Relaxed structures: I41/a CaWO4(001) on P63/mmc Li3As(0001)

3 cells of CaWO4(001) on 5 of Li3As(0001), with [110] along [1-100]; the film is strained by +1.9% and −1.9% in the plane and +0.1% along its normal. The learned potential PET-MAD placed the film on the substrate, for up to three pairs of terminations. DFT then relaxed up to 6 Å on each side of the interface, with the rest of the substrate held and the rest of the film rigid, and the same atoms of each slab alone.

The interface (30 As, 21 Ca, 90 Li, 84 O and 21 W atoms), relaxed in r2SCAN+rVV10:
246
Lattice="0 7.5257 0 -10.8624 -3.7628 0 0 0 56" pbc="T T F"
Li -8.688 -2.509 6.874
Li -10.861 1.254 6.874
Li -6.516 1.254 6.874
Li -2.171 1.254 6.874
Li -4.343 5.017 6.874
As -6.517 -1.255 8.02
As -8.69 2.508 8.02
As -4.345 2.508 8.02
As 0 2.508 8.02
As -2.172 6.271 8.02
Li -8.691 -0.001 8.136
Li -4.346 -0.001 8.136
Li -6.518 3.762 8.136
Li -2.173 3.762 8.136
Li -0.001 7.525 8.136
Li -8.693 -2.511 9.364
Li -6.521 1.252 9.364
Li -2.176 1.252 9.364
Li -4.348 5.015 9.364
Li -0.003 5.015 9.364
Li -6.521 -1.254 10.626
Li -8.694 2.509 10.626
Li -4.349 2.509 10.626
Li -0.004 2.509 10.626
Li -2.176 6.271 10.626
As -8.69 -2.509 11.905
Li -8.69 0 11.905
Li -4.345 0 11.905
Li 0 0 11.905
As -6.517 1.254 11.905
As -2.173 1.254 11.905
Li -6.517 3.763 11.905
Li -2.173 3.763 11.905
As -4.345 5.017 11.905
As 0 5.017 11.905
Li -6.517 -1.254 13.189
Li -8.69 2.509 13.189
Li -4.345 2.509 13.189
Li 0 2.509 13.189
Li -2.173 6.271 13.189
Li -8.69 -2.509 14.494
Li -6.517 1.254 14.494
Li -2.173 1.254 14.494
Li -4.345 5.017 14.494
Li 0 5.017 14.494
As -6.517 -1.254 15.778
Li -8.69 0 15.778
Li -4.345 0 15.778
Li 0 0 15.778
As -8.69 2.509 15.778
As -4.345 2.509 15.778
As 0 2.509 15.778
Li -6.517 3.763 15.778
Li -2.173 3.763 15.778
As -2.173 6.271 15.778
Li -8.69 -2.509 17.063
Li -6.517 1.254 17.063
Li -2.173 1.254 17.063
Li -4.345 5.017 17.063
Li 0 5.017 17.063
Li -6.517 -1.254 18.368
Li -8.69 2.509 18.368
Li -4.345 2.509 18.368
Li 0 2.509 18.368
Li -2.173 6.271 18.368
As -8.69 -2.509 19.652
Li -8.69 0 19.652
Li -4.345 0 19.652
Li 0 0 19.652
As -6.517 1.254 19.652
As -2.173 1.254 19.652
Li -6.517 3.763 19.652
Li -2.173 3.763 19.652
As -4.345 5.017 19.652
As 0 5.017 19.652
Li -6.517 -1.254 20.937
Li -8.69 2.509 20.937
Li -4.345 2.509 20.937
Li 0 2.509 20.937
Li -2.173 6.271 20.937
Li -8.69 -2.509 22.242
Li -6.517 1.254 22.242
Li -2.173 1.254 22.242
Li -4.345 5.017 22.242
Li 0 5.017 22.242
As -6.517 -1.254 23.526
Li -8.69 0 23.526
Li -4.345 0 23.526
Li 0 0 23.526
As -8.69 2.509 23.526
As -4.345 2.509 23.526
As 0 2.509 23.526
Li -6.517 3.763 23.526
Li -2.173 3.763 23.526
As -2.173 6.271 23.526
Li -2.147 1.298 24.744
Li -6.465 1.259 24.834
Li -4.377 5.047 24.774
Li -0.068 5.023 24.826
Li -8.69 -2.605 24.897
Li -2.259 6.372 26.048
Li -4.34 2.538 26.073
Li -10.725 -1.163 26.183
Li -6.626 -1.17 26.169
Li -8.688 2.185 26.155
Li -2.196 3.847 27.053
As -2.224 1.302 27.234
Li -0.009 0.032 27.308
Li -4.356 0.066 27.261
As -4.322 5.083 27.301
Li -6.521 3.77 27.395
As -0.037 5.002 27.501
As -6.509 1.257 27.579
As -8.708 -2.518 27.711
Li -8.72 -0.056 28.179
Li -2.096 6.51 28.528
Li -6.292 -1.256 28.63
Li -8.773 2.592 28.574
Li -0.51 2.563 28.65
Li -4.251 2.755 28.56
O -8.53 -0.264 30.284
O -1.56 2.418 30.33
O -4.85 3.204 30.342
O -1.4 7.034 30.298
O -5.535 -1.45 30.361
O -8.994 2.569 30.433
Ca -8.72 -2.646 31.051
Ca -5.216 0.905 31.196
Ca -1.501 4.722 31.242
W -1.508 0.949 31.326
W -5.156 4.643 31.334
W -8.776 1.093 31.384
O -10.814 -2.586 32.216
O -10.313 0.66 32.241
O -3.082 0.722 32.188
O -6.704 4.34 32.203
O -3.616 5.058 32.186
O -7.213 1.276 32.27
O -8.389 -1.177 33.055
O -5.521 -0.68 33.082
O -4.776 2.637 33.069
O -9.139 3.005 33.104
O -1.881 3.093 33.069
O -1.187 6.361 33.066
Ca -10.573 -0.945 34.027
Ca -3.349 -0.913 34.024
Ca -6.965 2.848 34.05
W -6.967 -0.919 34.101
W -10.601 2.824 34.101
W -3.329 2.844 34.092
O -10.853 -3.187 35.038
O -3.079 1.331 35.03
O -3.607 4.347 35.035
O -6.699 5.097 35.039
O -7.245 0.582 35.05
O -10.349 1.325 35.06
O -9.065 -1.292 35.845
O -4.876 -0.559 35.84
O -5.444 2.471 35.845
O -8.497 3.203 35.84
O -1.256 3.203 35.84
O -1.823 6.234 35.845
W -8.778 -2.808 36.778
W -5.157 0.955 36.778
W -1.536 4.717 36.778
Ca -8.777 0.954 36.865
Ca -1.536 0.954 36.865
Ca -5.157 4.717 36.865
O -10.172 -3.165 37.823
O -7.38 -2.458 37.82
O -6.551 0.598 37.823
O -3.759 1.305 37.82
O -2.931 4.361 37.823
O -0.138 5.067 37.82
O -4.74 -1.283 38.7
O -9.19 -0.576 38.703
O -1.948 -0.576 38.703
O -8.36 2.48 38.7
O -1.119 2.48 38.7
O -5.569 3.187 38.703
W -10.588 -0.925 39.745
Ca -6.966 -0.928 39.658
W -3.346 -0.926 39.745
Ca -10.587 2.835 39.658
W -6.967 2.837 39.745
Ca -3.345 2.835 39.658
O -10.308 -2.441 40.68
O -3.633 0.59 40.68
O -6.687 1.322 40.68
O -7.254 4.353 40.68
O -0.013 4.353 40.68
O -3.066 5.085 40.68
O -5.444 -1.292 41.479
O -8.497 -0.559 41.474
O -9.065 2.471 41.479
O -1.823 2.471 41.479
O -4.876 3.203 41.474
O -1.256 6.966 41.474
W -8.778 0.955 42.411
W -1.536 0.955 42.411
W -5.157 4.717 42.411
Ca -8.777 -2.809 42.498
Ca -5.157 0.954 42.498
Ca -1.536 4.717 42.498
O -10.172 0.598 43.457
O -2.931 0.598 43.457
O -7.38 1.305 43.453
O -0.138 1.305 43.453
O -6.551 4.361 43.457
O -3.759 5.068 43.453
O -8.379 -1.26 44.37
O -5.553 -0.598 44.372
O -4.758 2.502 44.37
O -9.173 3.165 44.372
O -1.932 3.165 44.372
O -1.138 6.265 44.37
Ca -10.59 -0.93 45.331
Ca -3.348 -0.93 45.331
Ca -6.969 2.833 45.331
W -6.967 -0.929 45.396
W -10.588 2.834 45.396
W -3.346 2.834 45.396
O -7.25 0.615 46.284
O -0.008 0.615 46.284
O -10.32 1.289 46.284
O -3.078 1.289 46.284
O -3.629 4.378 46.284
O -6.699 5.052 46.284
O -9.016 -1.231 47.184
O -4.939 -0.629 47.18
O -5.395 2.532 47.184
O -8.56 3.133 47.18
O -1.318 3.133 47.18
O -1.774 6.295 47.184
W -8.79 -2.813 48.063
Ca -8.787 0.949 48.058
Ca -1.546 0.949 48.058
W -5.169 0.95 48.063
Ca -5.167 4.711 48.058
W -1.548 4.713 48.063
O -10.225 -2.972 49.068
O -6.604 0.791 49.068
O -3.733 1.113 49.066
O -2.984 4.554 49.068
O -7.353 4.875 49.066
O -0.112 4.875 49.066

The strained slab of I41/a CaWO4(001) alone (21 Ca, 84 O and 21 W atoms), relaxed in r2SCAN+rVV10:
126
Lattice="0 7.5257 0 -10.8624 -3.7628 0 0 0 32" pbc="T T F"
O -5.383 -1.362 6.614
O -8.569 -0.483 6.614
O -9.005 2.399 6.613
O -1.764 2.398 6.613
O -4.947 3.282 6.614
O -1.328 7.042 6.614
Ca -8.785 -2.805 7.622
W -8.786 0.958 7.604
Ca -5.164 0.958 7.622
W -1.544 0.958 7.604
W -5.165 4.723 7.604
Ca -1.544 4.721 7.622
O -10.322 0.656 8.521
O -3.081 0.657 8.522
O -7.248 1.26 8.519
O -0.006 1.26 8.518
O -6.702 4.42 8.521
O -3.627 5.023 8.519
O -8.42 -1.184 9.414
O -5.53 -0.663 9.413
O -4.799 2.579 9.414
O -9.151 3.1 9.413
O -1.909 3.1 9.413
O -1.178 6.341 9.414
Ca -10.596 -0.924 10.352
W -6.975 -0.924 10.43
Ca -3.354 -0.924 10.352
W -10.595 2.839 10.431
Ca -6.975 2.839 10.352
W -3.354 2.839 10.43
O -7.252 0.582 11.37
O -0.01 0.582 11.37
O -10.322 1.333 11.371
O -3.08 1.333 11.371
O -3.631 4.344 11.37
O -6.701 5.096 11.371
O -9.072 -1.29 12.182
O -4.883 -0.558 12.177
O -5.451 2.473 12.182
O -8.504 3.205 12.177
O -1.262 3.205 12.177
O -1.83 6.236 12.182
W -8.785 -2.807 13.115
W -5.164 0.956 13.115
W -1.543 4.719 13.115
Ca -8.784 0.956 13.202
Ca -1.543 0.956 13.202
Ca -5.164 4.719 13.202
O -10.179 -3.164 14.16
O -7.386 -2.457 14.156
O -6.558 0.599 14.16
O -3.766 1.306 14.156
O -2.938 4.362 14.16
O -0.145 5.069 14.156
O -4.747 -1.282 15.036
O -9.197 -0.574 15.039
O -1.955 -0.574 15.039
O -8.367 2.481 15.036
O -1.126 2.481 15.036
O -5.576 3.189 15.039
Ca -6.973 -0.926 15.995
Ca -10.594 2.837 15.995
Ca -3.352 2.837 15.995
W -10.594 -0.924 16.081
W -3.353 -0.924 16.081
W -6.974 2.839 16.081
O -10.315 -2.439 17.017
O -3.64 0.591 17.016
O -6.694 1.324 17.017
O -7.261 4.354 17.016
O -0.019 4.354 17.016
O -3.073 5.086 17.017
O -5.451 -1.29 17.815
O -8.504 -0.558 17.81
O -9.072 2.473 17.815
O -1.83 2.473 17.815
O -4.883 3.205 17.81
O -1.262 6.968 17.81
W -8.785 0.956 18.748
W -1.543 0.956 18.748
W -5.164 4.719 18.748
Ca -8.784 -2.807 18.835
Ca -5.164 0.956 18.835
Ca -1.543 4.718 18.835
O -10.179 0.599 19.793
O -2.938 0.599 19.793
O -7.386 1.306 19.79
O -0.145 1.306 19.79
O -6.558 4.362 19.793
O -3.766 5.069 19.79
O -8.386 -1.259 20.707
O -5.56 -0.596 20.709
O -4.765 2.504 20.707
O -9.18 3.167 20.709
O -1.939 3.167 20.709
O -1.145 6.267 20.707
Ca -10.597 -0.929 21.668
W -6.974 -0.927 21.733
Ca -3.355 -0.929 21.668
W -10.595 2.836 21.733
Ca -6.976 2.834 21.668
W -3.353 2.836 21.733
O -7.257 0.617 22.621
O -0.015 0.617 22.621
O -10.327 1.29 22.62
O -3.085 1.29 22.62
O -3.636 4.379 22.621
O -6.706 5.053 22.62
O -9.023 -1.229 23.521
O -4.946 -0.628 23.517
O -5.402 2.533 23.521
O -8.567 3.135 23.517
O -1.325 3.135 23.517
O -1.781 6.296 23.521
W -8.796 -2.811 24.399
Ca -8.794 0.95 24.395
W -5.176 0.952 24.399
Ca -1.553 0.95 24.395
Ca -5.174 4.713 24.395
W -1.555 4.714 24.399
O -10.232 -2.97 25.405
O -6.611 0.793 25.405
O -3.74 1.114 25.403
O -2.99 4.556 25.405
O -7.36 4.877 25.403
O -0.119 4.877 25.403
